Relaxed crystal structures

Sr10V6O25 (P-6), relaxed in r2SCAN:
{"group": "P-6", "cell": {"a": 10.091, "c": 7.413}, "sites": [["Sr", "2h", "1/3", "2/3", 0.2446], ["Sr", "2i", "2/3", "1/3", 0.2478], ["Sr", "3j", 0.2273, 0.9956, 0], ["Sr", "3k", 0.7333, 0.0114, 0.5], ["V", "3j", 0.4089, 0.3754, 0], ["V", "3k", 0.6107, 0.6427, 0.5], ["O", "3j", 0.3277, 0.4896, 0], ["O", "3k", 0.6823, 0.5199, 0.5], ["O", "3j", 0.6043, 0.4758, 0], ["O", "3k", 0.4129, 0.5437, 0.5], ["O", "6l", 0.3558, 0.2609, 0.1862], ["O", "6l", 0.672, 0.763, 0.3204], ["O", "1a", 0, 0, 0]]}

Rb3VO4 (P213), relaxed in r2SCAN:
{"group": "P2_13", "cell": {"a": 8.616}, "sites": [["V", "4a", -0.0145, -0.0145, -0.0145], ["Rb", "4a", 0.2828, 0.2828, 0.2828], ["Rb", "4a", 0.5317, 0.5317, 0.5317], ["Rb", "4a", 0.7613, 0.7613, 0.7613], ["O", "4a", 0.0995, 0.0995, 0.0995], ["O", "12b", 0.7932, 0.0369, 0.0041]]}

Sr5V3O13 (P-6), relaxed in r2SCAN:
{"group": "P-6", "cell": {"a": 10.121, "c": 7.372}, "sites": [["Sr", "2h", "1/3", "2/3", 0.2456], ["Sr", "2i", "2/3", "1/3", 0.2487], ["Sr", "3j", 0.2312, 0.9983, 0], ["Sr", "3k", 0.7355, 0.0095, 0.5], ["V", "3j", 0.4102, 0.3772, 0], ["V", "3k", 0.6083, 0.6403, 0.5], ["O", "3j", 0.3288, 0.4904, 0], ["O", "3k", 0.682, 0.5198, 0.5], ["O", "3j", 0.6054, 0.4774, 0], ["O", "3k", 0.4111, 0.541, 0.5], ["O", "6l", 0.3573, 0.2624, 0.1863], ["O", "6l", 0.668, 0.76, 0.3192], ["O", "2g", 0, 0, 0.1029]]}

Sr5V3O13 (P-6), relaxed in HSEsol:
{"group": "P-6", "cell": {"a": 10.042, "c": 7.283}, "sites": [["Sr", "2h", "1/3", "2/3", 0.2457], ["Sr", "2i", "2/3", "1/3", 0.2491], ["Sr", "3j", 0.2322, 1.0016, 0], ["Sr", "3k", 0.7335, 0.0083, 0.5], ["V", "3j", 0.4119, 0.3785, 0], ["V", "3k", 0.6089, 0.6409, 0.5], ["O", "3j", 0.3331, 0.4932, 0], ["O", "3k", 0.6821, 0.5206, 0.5], ["O", "3j", 0.6064, 0.477, 0], ["O", "3k", 0.4121, 0.542, 0.5], ["O", "6l", 0.3581, 0.2637, 0.1862], ["O", "6l", 0.6681, 0.76, 0.3192], ["O", "2g", 0, 0, 0.1014]]}

Ca5V3O13 (P-6), relaxed in r2SCAN:
{"group": "P-6", "cell": {"a": 10.02, "c": 6.782}, "sites": [["Ca", "2g", 0, 0, 0.2452], ["Ca", "2h", "1/3", "2/3", 0.2523], ["Ca", "3j", 0.4598, 0.0963, 0], ["Ca", "3k", 0.3832, 0.3153, 0.5], ["V", "3j", 0.0886, 0.7228, 0], ["V", "3k", 0.032, 0.3043, 0.5], ["O", "2i", "2/3", "1/3", 0.1115], ["O", "3j", 0.029, 0.8535, 0], ["O", "3j", 0.1894, 0.4755, 0], ["O", "3k", 0.0718, 0.8778, 0.5], ["O", "3k", 0.1644, 0.4953, 0.5], ["O", "6l", 0.0227, 0.6027, 0.1993], ["O", "6l", 0.3376, 0.0903, 0.3042]]}

Rb6V2O7(O2) (P21), relaxed in r2SCAN:
{"group": "P2_1", "cell": {"a": 8.108, "b": 9.042, "c": 8.846, "beta": 91.32}, "sites": [["Rb", "2a", 0.1759, 0.2519, 0.0256], ["Rb", "2a", 0.662, 0.25, 0.4772], ["Rb", "2a", 0.0386, 0.5161, 0.276], ["Rb", "2a", 0.0335, 0.9642, 0.2744], ["Rb", "2a", 0.5304, 0.9759, 0.2186], ["Rb", "2a", 0.5472, 0.5221, 0.2106], ["V", "2a", 0.2172, 0.2307, 0.5141], ["V", "2a", 0.7273, 0.2437, 0.9794], ["O", "2a", 0.0157, 0.2316, 0.462], ["O", "2a", 0.2258, 0.2524, 0.7081], ["O", "2a", 0.301, 0.0606, 0.4838], ["O", "2a", 0.3186, 0.4186, 0.4782], ["O", "2a", 0.3224, 0.3261, 0.34], ["O", "2a", 0.527, 0.2445, 0.0384], ["O", "2a", 0.7235, 0.2422, 0.7846], ["O", "2a", 0.8249, 0.0869, 0.0435], ["O", "2a", 0.8254, 0.4026, 0.0385]]}

Na12V4O15(O2) (Pm), relaxed in r2SCAN:
{"group": "Pm", "cell": {"a": 6, "b": 7.142, "c": 11.054, "beta": 91.82}, "sites": [["Na", "1a", 0, 0, 0], ["Na", "1a", 0.0197, 0, 0.4831], ["Na", "1b", 0.3296, 0.5, 0.2594], ["Na", "1b", 0.3655, 0.5, 0.7377], ["Na", "2c", 0.5104, 0.2533, 0.5094], ["Na", "2c", 0.5256, 0.2583, 0.9879], ["Na", "2c", 0.84, 0.2425, 0.2327], ["Na", "2c", 0.8865, 0.2458, 0.7471], ["V", "1a", 0.3722, 0, 0.2476], ["V", "1a", 0.3719, 0, 0.7397], ["V", "1b", 0.0039, 0.5, 0.4872], ["V", "1b", 0.0395, 0.5, 0.9864], ["O", "1a", 0.0902, 0, 0.2707], ["O", "1a", 0.1116, 0, 0.7988], ["O", "1a", 0.3475, 0, 0.5858], ["O", "1a", 0.3567, 0, 0.0792], ["O", "1a", 0.5993, 0, 0.1092], ["O", "1b", 0.0442, 0.5, 0.8316], ["O", "1b", 0.2818, 0.5, 0.5304], ["O", "1b", 0.3082, 0.5, 0.0469], ["O", "1b", 0.9787, 0.5, 0.3326], ["O", "2c", 0.4799, 0.1998, 0.3084], ["O", "2c", 0.5151, 0.2005, 0.7822], ["O", "2c", 0.8806, 0.3, 0.5407], ["O", "2c", 0.8992, 0.3047, 0.0308]]}

Li24V8O31(O2) (Cm), relaxed in r2SCAN:
{"group": "Cm", "cell": {"a": 10.864, "b": 12.612, "c": 9.925, "beta": 90.2}, "sites": [["V", "2a", 0.4125, 0, -0.0104], ["V", "2a", 0.915, 0, 0], ["V", "2a", 0.4139, 0, 0.5003], ["V", "2a", 0.9139, 0, 0.4992], ["V", "4b", 0.081, 0.2545, 0.2503], ["V", "4b", 0.0844, 0.2497, 0.7499], ["Li", "4b", 0.163, 0.1244, 0.4957], ["Li", "4b", 0.666, 0.1254, 0.4987], ["Li", "4b", 0.1668, 0.1237, 0.9969], ["Li", "4b", 0.6642, 0.122, 0.9946], ["Li", "4b", 0.4161, 0.2503, 0.4966], ["Li", "4b", 0.4168, 0.2498, 0.9941], ["Li", "4b", 0.3201, 0.1335, 0.2525], ["Li", "4b", 0.8377, 0.1285, 0.244], ["Li", "4b", 0.3327, 0.1276, 0.74], ["Li", "4b", 0.8337, 0.126, 0.7464], ["Li", "2a", 0.0821, 0, 0.2454], ["Li", "2a", 0.612, 0, 0.2639], ["Li", "2a", 0.0825, 0, 0.746], ["Li", "2a", 0.5829, 0, 0.7397], ["O", "4b", 0.3388, 0.1124, 0.4467], ["O", "4b", 0.8393, 0.1121, 0.4438], ["O", "4b", 0.3418, 0.1134, 0.9359], ["O", "4b", 0.8402, 0.1119, 0.9449], ["O", "2a", 0.0638, 0, 0.4456], ["O", "2a", 0.5658, 0, 0.4517], ["O", "2a", 0.0651, 0, 0.9465], ["O", "2a", 0.5629, 0, 0.9339], ["O", "2a", 0.4646, 0, 0.1645], ["O", "2a", 0.3306, 0, 0.1695], ["O", "2a", 0.9126, 0, 0.1725], ["O", "2a", 0.4111, 0, 0.6718], ["O", "2a", 0.9124, 0, 0.6715], ["O", "4b", 0.1488, 0.1411, 0.1948], ["O", "4b", 0.6648, 0.1383, 0.1959], ["O", "4b", 0.1581, 0.1376, 0.694], ["O", "4b", 0.6599, 0.1389, 0.6948], ["O", "4b", 0.431, 0.2438, 0.1947], ["O", "4b", 0.4344, 0.2506, 0.6952], ["O", "4b", 0.0839, 0.2517, 0.4229], ["O", "4b", 0.0867, 0.2496, 0.9221]]}

Na12V4O15(O2) (P1), relaxed in r2SCAN:
{"group": "P1", "cell": {"a": 7.063, "b": 6.125, "c": 11.074, "alpha": 90.8, "beta": 89.96, "gamma": 89.67}, "sites": [["V", "1a", 0, 0.83, 0], ["V", "1a", 0.0033, 0.8265, 0.4944], ["V", "1a", 0.5037, 0.1767, 0.2491], ["V", "1a", 0.5009, 0.1965, 0.7426], ["Na", "1a", 0.2522, 0.3307, 0.4799], ["Na", "1a", 0.7579, 0.3354, 0.4807], ["Na", "1a", 0.5108, 0.8465, 0.4996], ["Na", "1a", 0.2724, 0.3734, 1.0051], ["Na", "1a", 0.7587, 0.3372, 0.9969], ["Na", "1a", 0.4993, 0.8808, 0.9785], ["Na", "1a", 0.2643, 0.6863, 0.2478], ["Na", "1a", 0.7417, 0.6793, 0.2348], ["Na", "1a", 0.0039, 0.1527, 0.2361], ["Na", "1a", 0.2543, 0.6854, 0.735], ["Na", "1a", 0.7482, 0.6833, 0.7487], ["Na", "1a", 0.0007, 0.1746, 0.707], ["O", "1a", 0.2106, 0.6978, 0.4506], ["O", "1a", 0.8062, 0.6955, 0.4387], ["O", "1a", 0.0045, 0.0962, 0.4517], ["O", "1a", 0.1982, 0.7111, 0.9419], ["O", "1a", 0.7976, 0.6947, 0.9563], ["O", "1a", 0.9477, 0.0797, 0.9008], ["O", "1a", 0.0379, 0.1384, 0.0166], ["O", "1a", -0.0064, 0.8191, 0.6479], ["O", "1a", 1.007, 0.8005, 0.1535], ["O", "1a", 0.3035, 0.3209, 0.21], ["O", "1a", 0.7028, 0.3121, 0.2029], ["O", "1a", 0.4995, 0.9168, 0.1881], ["O", "1a", 0.5081, 0.1636, 0.4026], ["O", "1a", 0.3003, 0.3201, 0.6872], ["O", "1a", 0.6975, 0.3246, 0.6861], ["O", "1a", 0.5032, 0.921, 0.7069], ["O", "1a", 0.5008, 0.2229, 0.8965]]}

Na12V4O15(O2) (P1), relaxed in r2SCAN:
{"group": "P1", "cell": {"a": 7.161, "b": 6.046, "c": 10.93, "alpha": 88.81, "beta": 89.58, "gamma": 91.24}, "sites": [["V", "1a", 0, 0.83, 0], ["V", "1a", -0.0038, 0.8159, 0.495], ["V", "1a", 0.5021, 0.165, 0.2468], ["V", "1a", 0.5262, 0.2005, 0.7446], ["Na", "1a", 0.2468, 0.311, 0.4747], ["Na", "1a", 0.7575, 0.303, 0.4975], ["Na", "1a", 0.4873, 0.8106, 0.4988], ["Na", "1a", 0.2523, 0.3427, 1.0003], ["Na", "1a", 0.7634, 0.342, 0.9858], ["Na", "1a", 0.505, 0.8607, -0.0181], ["Na", "1a", 0.2514, 0.6728, 0.2376], ["Na", "1a", 0.7331, 0.6688, 0.2507], ["Na", "1a", -0.0057, 0.1511, 0.2296], ["Na", "1a", 0.2575, 0.6858, 0.7431], ["Na", "1a", 0.7469, 0.6753, 0.7292], ["Na", "1a", 0.0173, 0.1371, 0.7546], ["O", "1a", 0.1875, 0.6799, 0.4415], ["O", "1a", 0.7897, 0.6782, 0.4605], ["O", "1a", -0.0044, 0.0814, 0.4372], ["O", "1a", 0.2778, 0.3116, 0.6926], ["O", "1a", 0.2007, 0.7061, -0.0511], ["O", "1a", 0.8024, 0.7123, 0.9382], ["O", "1a", 0.009, 0.1092, 0.9656], ["O", "1a", 0.0115, 0.8255, 0.6508], ["O", "1a", 0.9894, 0.7985, 0.1548], ["O", "1a", 0.3021, 0.3032, 0.2062], ["O", "1a", 0.6986, 0.3071, 0.1942], ["O", "1a", 0.4986, 0.9012, 0.1906], ["O", "1a", 0.5082, 0.1489, 0.4023], ["O", "1a", 0.442, 0.4353, 0.6418], ["O", "1a", 0.751, 0.2917, 0.7162], ["O", "1a", 0.5083, 0.9326, 0.7024], ["O", "1a", 0.4973, 0.2167, 0.898]]}
